Relaxed structures: P4/mcc NbTe4(100) on P6422 TaSi2(10-10)

2 cells of NbTe4(100) on 3 of TaSi2(10-10), with [010] along [0001]; the film is strained by +3.7% and +0.0% in the plane and −0.3% along its normal. The learned potential PET-MAD placed the film on the substrate, for up to three pairs of terminations. DFT then relaxed up to 6 Å on each side of the interface, with the rest of the substrate held and the rest of the film rigid, and the same atoms of each slab alone.

The interface (8 Nb, 54 Si, 27 Ta and 32 Te atoms), relaxed in r2SCAN+rVV10:
121
Lattice="0 6.5525 0 -14.3016 0 0 0 0 38.4" pbc="T T F"
Si -12.929 2.404 7.472
Si -8.162 2.404 7.472
Si -3.395 2.404 7.472
Si -10.899 6.343 7.476
Si -6.132 6.343 7.476
Si -1.365 6.343 7.476
Si -9.535 4.369 7.899
Si -4.768 4.369 7.899
Si -0.001 4.369 7.899
Ta -13.17 0.007 8.626
Ta -8.403 0.007 8.626
Ta -3.635 0.007 8.626
Ta -10.665 2.18 8.63
Ta -5.897 2.18 8.63
Ta -1.13 2.18 8.63
Si -11.917 4.37 9.251
Si -7.15 4.37 9.251
Si -2.383 4.37 9.251
Si -10.804 0.018 10.057
Si -6.037 0.018 10.057
Si -1.27 0.018 10.057
Si -13.028 2.169 10.056
Si -8.261 2.169 10.056
Si -3.494 2.169 10.056
Ta -9.537 4.369 10.675
Ta -4.77 4.369 10.675
Ta -0.003 4.369 10.675
Si -10.772 2.205 11.332
Si -6.005 2.205 11.332
Si -1.238 2.205 11.332
Si -13.064 6.534 11.328
Si -8.296 6.534 11.328
Si -3.529 6.534 11.328
Si -11.92 4.369 11.945
Si -7.152 4.369 11.945
Si -2.385 4.369 11.945
Ta -10.726 0 12.709
Ta -5.959 0 12.709
Ta -1.192 0 12.709
Ta -13.11 2.184 12.709
Ta -8.343 2.184 12.709
Ta -3.575 2.184 12.709
Si -9.53 4.373 13.473
Si -4.771 4.37 13.477
Si -0.001 4.364 13.476
Si -8.376 0.005 14.124
Si -3.628 0.004 14.144
Si -10.673 2.193 14.114
Si -5.916 2.181 14.138
Si -1.147 2.177 14.137
Si -13.163 6.545 14.119
Ta -11.918 4.369 14.82
Ta -7.147 4.368 14.829
Ta -2.389 4.368 14.787
Si -13.2 2.188 15.406
Si -10.622 6.541 15.393
Si -5.866 6.539 15.445
Si -8.43 2.211 15.452
Si -3.678 2.205 15.456
Si -1.119 6.53 15.462
Si -9.519 4.358 16.13
Si -4.778 4.375 16.13
Si -0.011 4.37 16.104
Ta -8.245 0.012 16.774
Ta -10.817 2.194 16.779
Ta -6.04 2.198 16.797
Ta -1.233 2.189 16.814
Ta -13.03 6.508 16.79
Ta -3.544 6.551 16.844
Si -2.372 4.376 17.672
Si -11.901 4.36 17.824
Si -7.18 4.378 17.781
Si -10.585 6.478 17.973
Si -13.244 2.208 18.052
Si -3.67 2.22 18.117
Si -1.027 0.02 18.188
Si -5.79 0.025 18.314
Si -8.719 2.015 18.362
Ta -4.78 4.309 18.924
Ta -14.299 4.422 18.904
Ta -9.51 4.372 18.892
Te -9.493 0.292 20.436
Te -5.841 1.914 20.381
Te -2.362 4.368 20.522
Te -13.14 2.265 20.576
Te -2.331 1.577 21.195
Te -5.901 5.397 21.539
Te -13.079 5.608 21.533
Te -9.421 3.328 21.612
Nb -7.513 1.074 22.6
Nb -11.375 1.189 22.573
Nb -4.561 0.985 22.756
Nb -0.104 1.126 22.799
Te -2.296 5.737 23.26
Te -9.485 5.645 23.478
Te -5.928 3.24 23.553
Te -12.975 3.349 23.648
Te -9.439 1.948 24.675
Te -2.339 1.928 24.68
Te -12.859 0.126 24.868
Te -6.048 0.059 24.892
Te -9.44 0.064 26.927
Te -2.289 0.064 26.927
Te -13.012 2.122 26.929
Te -5.862 2.122 26.929
Te -13.01 5.522 28.146
Te -5.86 5.522 28.146
Te -9.435 3.216 28.151
Te -2.284 3.216 28.151
Nb -11.222 1.096 29.003
Nb -7.646 1.095 29.002
Nb -4.071 1.096 29.003
Nb -0.495 1.095 29.002
Te -13.012 3.151 30.112
Te -5.862 3.151 30.112
Te -9.437 5.598 30.115
Te -2.286 5.598 30.115
Te -13.008 0.458 31.183
Te -5.857 0.458 31.183
Te -9.433 1.728 31.19
Te -2.282 1.728 31.19

The strained slab of P4/mcc NbTe4(100) alone (8 Nb and 32 Te atoms), relaxed in r2SCAN+rVV10:
40
Lattice="0 6.5525 0 -14.3016 0 0 0 0 24" pbc="T T F"
Te -9.521 0.362 6.7
Te -2.249 0.362 6.7
Te -13.036 1.646 6.663
Te -5.886 1.842 7.054
Te -13.036 5.495 7.735
Te -9.562 3.083 7.772
Te -2.208 3.083 7.772
Te -5.885 5.629 7.935
Nb -11.345 1.012 8.865
Nb -7.978 1.003 8.948
Nb -3.793 1.003 8.947
Nb -0.425 1.012 8.864
Te -5.886 3.089 9.69
Te -13.036 3.183 9.74
Te -9.58 5.38 9.778
Te -2.191 5.381 9.778
Te -5.886 0.096 10.938
Te -13.037 0.052 11.003
Te -9.566 2.01 11.021
Te -2.206 2.01 11.021
Te -9.463 0.007 13.093
Te -2.312 0.007 13.093
Te -13.036 2.065 13.094
Te -5.885 2.065 13.094
Te -9.458 3.159 14.316
Te -2.307 3.159 14.316
Te -13.034 5.465 14.312
Te -5.883 5.465 14.312
Nb -11.245 1.039 15.169
Nb -7.669 1.038 15.168
Nb -4.094 1.039 15.169
Nb -0.518 1.038 15.168
Te -13.035 3.095 16.278
Te -5.885 3.095 16.278
Te -9.46 5.542 16.281
Te -2.309 5.542 16.281
Te -13.031 0.402 17.349
Te -5.88 0.402 17.349
Te -9.456 1.671 17.356
Te -2.305 1.671 17.356

The interface (8 Nb, 54 Si, 27 Ta and 32 Te atoms), relaxed in r2SCAN+rVV10:
121
Lattice="0 6.5525 0 -14.3016 0 0 0 0 38.4" pbc="T T F"
Ta -11.917 4.369 7.22
Ta -7.15 4.369 7.22
Ta -2.383 4.369 7.22
Si -10.818 0.061 7.529
Si -6.05 0.061 7.529
Si -1.283 0.061 7.529
Si -13.008 2.124 7.532
Si -8.241 2.124 7.532
Si -3.474 2.124 7.532
Si -9.533 4.371 8.172
Si -4.766 4.371 8.172
Si 0.001 4.371 8.172
Ta -10.735 2.202 8.986
Ta -5.968 2.202 8.986
Ta -1.201 2.202 8.986
Ta -13.101 6.541 8.98
Ta -8.334 6.541 8.98
Ta -3.567 6.541 8.98
Si -11.917 4.37 9.808
Si -7.15 4.37 9.808
Si -2.383 4.37 9.808
Si -13.071 2.187 10.355
Si -8.304 2.187 10.355
Si -3.536 2.187 10.355
Si -10.764 6.548 10.35
Si -5.997 6.548 10.35
Si -1.23 6.548 10.35
Ta -9.535 4.366 11.062
Ta -4.767 4.366 11.062
Ta 0 4.366 11.062
Si -13.05 0.004 11.683
Si -8.283 0.004 11.683
Si -3.516 0.004 11.683
Si -10.785 2.18 11.687
Si -6.018 2.18 11.687
Si -1.251 2.18 11.687
Si -11.918 4.368 12.33
Si -7.151 4.368 12.33
Si -2.384 4.368 12.33
Ta -10.726 0 13.084
Ta -5.959 0 13.084
Ta -1.192 0 13.084
Ta -13.11 2.184 13.084
Ta -8.343 2.184 13.084
Ta -3.575 2.184 13.084
Si -0.013 4.361 13.848
Si -9.524 4.37 13.863
Si -4.766 4.366 13.872
Si -8.381 0.009 14.52
Si -10.668 2.184 14.504
Si -5.904 2.187 14.53
Si -1.151 2.177 14.508
Si -13.165 6.548 14.483
Si -3.626 6.546 14.521
Ta -11.923 4.367 15.089
Ta -7.151 4.378 15.151
Ta -2.385 4.355 15.151
Si -13.194 2.207 15.779
Si -8.414 2.198 15.83
Si -3.654 2.18 15.83
Si -10.651 6.539 15.774
Si -5.883 6.548 15.809
Si -1.109 6.526 15.777
Si -14.298 4.347 16.51
Si -9.557 4.391 16.526
Si -4.75 4.374 16.554
Ta -13.056 0.007 17.115
Ta -5.974 2.148 17.22
Ta -1.237 2.112 17.195
Ta -10.788 2.169 17.186
Ta -8.343 0.028 17.257
Ta -3.495 0.03 17.298
Si -11.952 4.371 17.842
Si -2.354 4.314 17.937
Si -7.118 4.367 17.926
Si -13.242 2.369 18.355
Si -0.935 6.216 18.442
Si -10.684 6.401 18.433
Si -8.562 2.486 18.483
Si -5.877 6.397 18.452
Si -3.744 2.362 18.588
Te -7.829 0.77 20.265
Te -4.036 5.558 20.332
Te -0.497 0.805 20.697
Te -11.157 5.396 20.695
Te -3.978 2.138 21.518
Te -11.174 2.085 21.775
Te -7.55 4.547 21.813
Te -0.462 4.471 21.842
Nb -5.508 6.546 22.634
Nb -2.451 6.548 22.674
Nb -12.748 6.497 22.765
Nb -9.605 6.481 22.753
Te -7.549 1.916 23.448
Te -0.443 2.031 23.601
Te -4.017 4.399 23.59
Te -11.178 4.315 23.78
Te -7.539 5.722 24.747
Te -4.028 0.948 24.849
Te -0.481 5.684 24.773
Te -11.157 0.931 24.911
Te -7.596 1.031 27.018
Te -0.445 1.031 27.018
Te -11.174 5.525 27.017
Te -4.023 5.525 27.017
Te -11.169 2.124 28.24
Te -4.019 2.124 28.24
Te -7.594 4.431 28.235
Te -0.443 4.431 28.235
Nb -12.956 0.005 29.093
Nb -9.38 0.004 29.092
Nb -5.805 0.005 29.093
Nb -2.229 0.004 29.092
Te -7.596 2.06 30.202
Te -0.445 2.06 30.202
Te -11.172 4.507 30.205
Te -4.021 4.507 30.205
Te -11.167 0.637 31.28
Te -4.016 0.637 31.28
Te -7.592 5.92 31.273
Te -0.441 5.92 31.273
